Relaxed structures from a DFT study of the aqueous equilibrium [In(H2O)6]³⁺ + C6H8N3O2⁻ ⇌ [In(C6H8N3O2)(H2O)3]²⁺ + 3 H2O; ligand, in any protonation state: L-histidinate

They can include metastable forms and fragments. Learned potentials proposed many of the starting structures.

A dissolved species (6 C, 14 H, 1 In, 3 N and 5 O atoms, charge +2, singlet), relaxed in B3LYP-D4 in a continuum of water:
29
pbc="F F F"
In 1.18 -0.396 -0.003
N -0.33 -1.491 -1.246
C -1.147 -0.421 -1.869
C -2.233 0.065 -0.893
C -1.772 0.788 0.342
C -2.492 1.663 1.119
N -1.677 2.008 2.174
C -0.503 1.376 2.04
N -0.527 0.624 0.941
C -0.242 0.74 -2.342
O 0.895 0.885 -1.752
O -0.659 1.486 -3.233
H 0.143 -2.046 -1.966
H -0.922 -2.142 -0.719
H -1.653 -0.816 -2.76
H -2.821 -0.822 -0.6
H -2.922 0.72 -1.443
H -3.5 2.053 1.011
H 0.336 1.481 2.724
O 1.512 -1.693 1.777
O 2.68 1.007 0.833
O 2.91 -1.461 -0.94
H -1.919 2.645 2.933
H 0.704 -1.94 2.261
H 1.986 -2.524 1.598
H 3.214 1.476 0.168
H 3.311 0.61 1.458
H 3.718 -1.499 -0.399
H 2.729 -2.377 -1.215

A dissolved species (6 C, 16 H, 1 In, 3 N and 6 O atoms, charge +2, singlet), relaxed in B3LYP-D4 in a continuum of water:
32
pbc="F F F"
In 0.509 0.248 -0.949
N -0.683 -1.698 -0.93
C -1.919 -1.447 -0.161
C -1.625 -1.499 1.348
C -0.791 -0.387 1.916
C -0.83 0.117 3.193
N 0.155 1.076 3.265
C 0.764 1.16 2.074
N 0.221 0.282 1.232
C -2.514 -0.09 -0.586
O -1.705 0.739 -1.133
O -3.711 0.134 -0.359
H -0.912 -1.948 -1.897
H -0.175 -2.495 -0.537
H -2.668 -2.22 -0.385
H -2.581 -1.519 1.889
H -1.136 -2.468 1.549
H -1.464 -0.131 4.04
H 1.57 1.853 1.844
O 2.167 -1.421 -1.154
O 2.535 1.286 -0.55
O 0.249 2.535 -1.25
O 0.729 0.319 -3.162
H 0.388 1.636 4.084
H 3.017 -1.125 -1.521
H 1.937 -2.218 -1.661
H 3.198 0.766 -0.065
H 2.984 1.607 -1.35
H 0.721 3.086 -0.605
H -0.696 2.733 -1.136
H 0.737 1.215 -3.542
H 1.526 -0.126 -3.501

A dissolved species (6 C, 18 H, 1 In, 3 N and 7 O atoms, charge +2, singlet), relaxed in B3LYP-D4 in a continuum of water:
35
pbc="F F F"
In -0.069 1.932 1.717
N -1.611 -1.455 -2.478
C -1.483 -1.312 -0.999
C -0.434 -2.293 -0.436
C 0.964 -2.033 -0.899
C 1.663 -2.597 -1.937
N 2.89 -1.972 -1.971
C 2.948 -1.06 -0.995
N 1.794 -1.076 -0.335
C -1.132 0.136 -0.653
O -1.198 0.4 0.589
O -0.767 0.904 -1.563
H -0.742 -1.196 -2.968
H -1.845 -2.424 -2.738
H -2.462 -1.559 -0.568
H -0.723 -3.313 -0.727
H -0.49 -2.235 0.659
H 1.388 -3.381 -2.637
H 3.801 -0.421 -0.776
O 1.442 0.47 1.742
O -1.015 0.998 3.593
O 0.481 2.845 -0.286
O 0.685 3.599 2.689
O -2.092 3.02 1.525
H -2.355 -0.847 -2.849
H 3.645 -2.173 -2.627
H 1.607 -0.44 0.531
H 2.287 0.836 2.044
H -0.866 0.04 3.666
H -1.977 1.118 3.663
H 0.125 3.74 -0.408
H 0.013 2.257 -0.945
H 0.671 3.45 3.647
H -2.86 2.428 1.457
H -2.282 3.616 2.27

A dissolved species (6 C, 16 H, 1 In, 3 N and 6 O atoms, charge +2, singlet), relaxed in B3LYP-D4 in a continuum of water:
32
pbc="F F F"
In 0.352 -0.827 -1.908
N -1.411 -0.679 -0.518
C -1.856 0.723 -0.345
C -2.176 1.052 1.128
C -0.979 0.989 2.017
C -0.555 0.021 2.889
N 0.657 0.441 3.398
C 0.984 1.62 2.87
N 0.006 1.966 2.032
C -0.876 1.75 -0.965
O 0.073 1.321 -1.713
O -1.072 2.95 -0.727
H -2.186 -1.261 -0.844
H -1.103 -1.086 0.371
H -2.786 0.847 -0.921
H -2.628 2.052 1.175
H -2.921 0.332 1.493
H -1.015 -0.918 3.183
H 1.879 2.198 3.088
O 0.763 -3 -1.397
O -0.577 -1.272 -3.693
O 2.371 -0.502 -2.872
O 1.602 -0.596 0.009
H 0.052 -1.662 -4.318
H 0.683 -3.593 -2.165
H 2.48 -0.964 -3.722
H 1.797 0.335 0.21
H 1.223 -0.064 4.08
H 3.135 -0.761 -2.328
H -0.011 2.83 1.487
H 2.46 -1.052 0.011
H 1.634 -3.189 -1.005

A dissolved species with 12 outer waters (6 C, 38 H, 1 In, 3 N and 17 O atoms, charge +2, singlet), relaxed in B3LYP-D4 in a continuum of water:
65
pbc="F F F"
In -0.461 0.202 -0.118
N -1.461 -0.943 -1.764
C -2.529 -0.074 -2.297
C -3.79 -0.161 -1.416
C -3.693 0.441 -0.043
C -4.715 0.919 0.742
N -4.138 1.318 1.928
C -2.815 1.099 1.858
N -2.513 0.565 0.679
C -2.027 1.38 -2.422
O -1.032 1.718 -1.675
O -2.606 2.148 -3.198
H -0.754 -1.131 -2.483
H -1.827 -1.865 -1.473
H -2.81 -0.402 -3.308
H -4.053 -1.23 -1.335
H -4.621 0.321 -1.949
H -5.782 1.003 0.558
H -2.111 1.336 2.651
O -0.206 -1.335 1.435
O 0.426 1.696 1.199
O 1.531 -0.051 -1.007
H -4.627 1.723 2.725
H -1.037 -1.854 1.592
H 0.54 -1.985 1.321
H 1.028 2.325 0.703
H 1.004 1.288 1.903
H 2.24 -0.265 -0.344
H 1.535 -0.775 -1.708
O 2.823 4.831 2.107
H 2.087 5.395 2.388
H 2.505 4.382 1.288
O 2.013 3.387 -0.095
H 1.425 3.722 -0.828
H 2.748 2.93 -0.533
O -2.556 -2.63 1.733
H -3.287 -1.99 1.728
H -2.713 -3.193 2.508
O 3.44 2.853 3.894
H 3.196 3.601 3.288
H 3.161 3.139 4.777
O 1.893 -2.958 1.081
H 2.147 -3.515 1.832
H 2.569 -2.237 1.025
O -2.079 -3.688 -0.849
H -2.257 -3.419 0.076
H -1.113 -3.864 -0.887
O 0.274 4.07 -2.013
H -0.289 3.26 -1.927
H -0.304 4.811 -1.776
O 3.498 -2.303 -4.454
H 4.244 -2.746 -4.018
H 3.319 -2.844 -5.239
O 2.157 0.694 2.962
H 2.629 1.471 3.373
H 1.829 0.15 3.695
O 1.291 -1.921 -2.83
H 2.073 -2.104 -3.4
H 1.118 -2.747 -2.32
O 3.308 -0.663 0.918
H 3.003 -0.153 1.713
H 4.26 -0.505 0.832
O 0.692 -4.011 -1.14
H 1.018 -4.904 -1.33
H 1.181 -3.715 -0.334

A dissolved species with 12 outer waters (6 C, 40 H, 1 In, 3 N and 18 O atoms, charge +2, singlet), relaxed in B3LYP-D4 in a continuum of water:
68
pbc="F F F"
In 0.168 -0.152 -0.052
N -0.343 -2.392 0.088
C -1.44 -2.568 1.053
C -0.913 -2.488 2.495
C -0.444 -1.142 2.964
C -0.473 -0.651 4.248
N 0.119 0.591 4.211
C 0.483 0.846 2.948
N 0.163 -0.181 2.161
C -2.509 -1.505 0.769
O -2.123 -0.474 0.123
O -3.674 -1.687 1.171
H -0.663 -2.681 -0.848
H 0.443 -2.996 0.336
H -1.915 -3.552 0.922
H -1.7 -2.834 3.179
H -0.089 -3.218 2.576
H -0.855 -1.087 5.167
H 0.962 1.767 2.629
O 2.235 -1.221 -0.48
O 1.789 1.47 0.133
O -0.907 1.911 -0.23
O -0.074 -0.136 -2.227
H 0.265 1.225 5.02
H 2.741 -0.753 -1.191
H 2.152 -2.148 -0.823
H 2.583 1.118 0.611
H 2.102 1.814 -0.745
H -0.475 2.649 0.266
H -1.876 1.953 0
H -0.101 0.765 -2.632
H 0.523 -0.71 -2.78
O -3.491 2.29 0.437
H -3.848 3.097 0.035
H -4.145 1.579 0.222
O 0.585 3.822 1.044
H 1.276 3.163 0.822
H 0.764 4.582 0.469
O 0.489 2.26 6.458
H 0.157 3.163 6.337
H 1.42 2.375 6.708
O 1.899 -3.606 -1.744
H 1.789 -3.091 -2.576
H 2.709 -4.123 -1.87
O -1.721 -2.974 -2.536
H -2.288 -2.17 -2.557
H -1.044 -2.811 -3.209
O 1.586 -1.661 -3.673
H 2.389 -1.112 -3.497
H 1.473 -1.688 -4.635
O 3.494 -0.058 -2.616
H 4.456 -0.063 -2.725
H 3.215 0.89 -2.61
O -5.229 0.209 -0.123
H -4.966 0.006 -1.038
H -4.742 -0.472 0.404
O 2.442 2.431 -2.305
H 2.915 3.275 -2.359
H 1.525 2.598 -2.633
O -0.221 2.484 -2.819
H -0.836 2.921 -3.426
H -0.631 2.502 -1.922
O -3.34 -0.636 -2.348
H -2.876 -0.419 -1.509
H -3.059 0.05 -2.973
O 3.692 0.097 1.494
H 3.376 -0.644 0.935
H 4.63 0.198 1.275

A dissolved species with 12 outer waters (6 C, 42 H, 1 In, 3 N and 19 O atoms, charge +2, singlet), relaxed in B3LYP-D4 in a continuum of water:
71
pbc="F F F"
In -0.33 0.969 1.458
N -1.578 -2.318 -2.94
C -1.591 -2.191 -1.459
C -0.656 -3.232 -0.807
C 0.787 -3.053 -1.151
C 1.553 -3.679 -2.104
N 2.807 -3.113 -2.051
C 2.816 -2.172 -1.103
N 1.607 -2.114 -0.546
C -1.195 -0.775 -1.04
O -1.405 -0.512 0.18
O -0.659 -0.02 -1.882
H -0.651 -2.099 -3.331
H -1.838 -3.296 -3.237
H -2.619 -2.388 -1.126
H -0.977 -4.234 -1.124
H -0.799 -3.168 0.28
H 1.302 -4.473 -2.802
H 3.671 -1.56 -0.825
O 1.182 -0.502 1.485
O -1.336 -0.081 3.2
O 0.392 1.952 -0.437
O 0.427 2.543 2.632
O -2.311 2.073 1.224
H -2.244 -1.666 -3.372
H 3.624 -3.376 -2.642
H 1.369 -1.447 0.273
H 2.079 -0.149 1.671
H -1 -1.019 3.23
H -2.326 -0.094 3.1
H 0.018 2.867 -0.571
H 0.029 1.363 -1.152
H 0.358 2.294 3.575
H -2.574 2.238 0.268
H -2.183 2.977 1.601
O 3.156 2.445 -0.067
H 2.244 2.193 -0.324
H 3.008 3.121 0.639
O 3.834 0.423 1.653
H 4.094 0.864 2.476
H 3.658 1.16 1.015
O 2.546 4.043 2.078
H 1.745 3.489 2.314
H 2.197 4.927 1.891
O -2.632 1.209 -3.434
H -1.852 0.74 -3.073
H -2.31 1.669 -4.223
O -2.284 -4.922 -3.613
H -1.519 -5.518 -3.646
H -2.712 -5.022 -4.478
O -3.923 0.279 2.603
H -3.562 1.032 2.083
H -4.474 0.681 3.291
O -1.255 4.455 2.018
H -1.417 5.128 2.694
H -0.556 3.825 2.377
O -2.963 2.868 -1.225
H -2.216 3.502 -1.244
H -2.851 2.303 -2.025
O -0.691 4.399 -0.636
H -0.867 4.621 0.312
H -0.191 5.14 -1.008
O 0.03 -2.38 2.969
H 0.614 -1.758 2.445
H 0.543 -2.622 3.754
O -0.21 1.481 5.244
H 0.49 0.971 5.678
H -0.659 0.839 4.652
O 5.03 -3.778 -3.599
H 4.904 -3.65 -4.553
H 5.303 -4.706 -3.512
